Relaxed structures from a DFT study of the reaction SiCl2(g) → SiCl2* (addition to dangling bonds; the Si atom bridges the two sites) at two bonded surface atoms (bare Si and bare C) on otherwise H-covered 4H-SiC(11-20)

They can include metastable forms and reference structures, such as a clean host or a free molecule. Learned potentials proposed many of the starting structures, and made any amorphous part.

A slab (C40H30Si40), relaxed in r2SCAN+rVV10 with the first 32 atoms held:
110
Lattice="10.6518 0 0 0 10.0684 0 0 0 25" pbc="T T F"
H 0.185 2.021 6
H 5.511 2.021 6
H 3.736 4.538 6
H 9.062 4.538 6
H 1.59 7.055 6
H 6.916 7.055 6
H 3.365 9.572 6
H 8.691 9.572 6
H 3.172 2.25 6.335
H 8.498 2.25 6.335
H 1.397 4.767 6.335
H 6.723 4.767 6.335
H 3.929 7.284 6.335
H 9.255 7.284 6.335
H 0.379 9.801 6.335
H 5.704 9.801 6.335
Si 2.663 0 7.217
Si 7.989 0 7.217
C 2.663 1.89 7.217
C 7.989 1.89 7.217
Si 0.888 2.517 7.217
Si 6.213 2.517 7.217
C 0.888 4.407 7.217
C 6.213 4.407 7.217
Si 4.438 5.034 7.217
Si 9.764 5.034 7.217
C 4.438 6.924 7.217
C 9.764 6.924 7.217
Si 0.888 7.551 7.217
Si 6.213 7.551 7.217
C 0.888 9.441 7.217
C 6.213 9.441 7.217
Si 5.319 0.004 8.74
Si 10.641 0.004 8.738
C 5.326 1.895 8.742
C 10.651 1.895 8.743
Si 3.556 2.515 8.739
Si 8.88 2.521 8.74
C 3.55 4.398 8.746
C 8.882 4.402 8.744
Si 1.778 5.039 8.741
Si 7.113 5.037 8.739
C 1.776 6.929 8.744
C 7.102 6.928 8.743
Si 3.545 7.556 8.737
Si 8.871 7.555 8.739
C 3.546 9.436 8.745
C 8.871 9.436 8.745
Si 2.654 0.003 10.276
Si 7.984 0.003 10.281
C 2.661 1.894 10.274
C 7.991 1.896 10.276
Si 0.887 2.519 10.28
Si 6.218 2.522 10.281
C 0.887 4.407 10.275
C 6.233 4.411 10.273
Si 4.462 5.037 10.255
Si 9.761 5.037 10.283
C 4.437 6.928 10.275
C 9.76 6.929 10.276
Si 0.878 7.555 10.277
Si 6.216 7.554 10.283
C 0.88 9.441 10.274
C 6.209 9.438 10.273
Si 5.32 0.004 11.809
Si 10.641 0.005 11.812
C 5.324 1.882 11.809
C 10.65 1.893 11.817
Si 3.563 2.501 11.808
Si 8.878 2.524 11.816
C 3.523 4.39 11.823
C 8.884 4.403 11.824
Si 1.763 5.044 11.814
C 1.772 6.929 11.816
C 7.104 6.931 11.823
Si 3.531 7.569 11.798
Si 8.871 7.557 11.815
C 3.545 9.441 11.815
C 8.873 9.439 11.819
Si 7.113 5.037 11.861
Si 4.654 5.11 13.067
Si 2.655 0.013 13.343
Si 7.976 0.024 13.341
C 2.647 1.888 13.321
C 7.966 1.891 13.317
Si 0.892 2.526 13.338
Si 6.22 2.565 13.335
C 0.865 4.389 13.318
C 6.204 4.385 13.321
C 4.463 6.914 13.298
C 9.779 6.92 13.326
Si 0.875 7.562 13.34
C 0.909 9.423 13.315
C 6.231 9.425 13.313
Si 9.759 5.044 13.361
Si 6.234 7.565 13.359
H 3.168 2.259 14.214
H 8.465 2.268 14.217
H 1.387 4.739 14.221
H 3.945 7.185 14.224
H 9.268 7.294 14.221
H 0.393 9.771 14.22
H 5.721 9.784 14.218
H 0.207 2.057 14.579
H 5.527 2.054 14.557
H 9.095 4.574 14.604
H 1.576 7.096 14.575
H 6.898 7.119 14.61
H 3.344 9.608 14.578
H 8.662 9.621 14.579
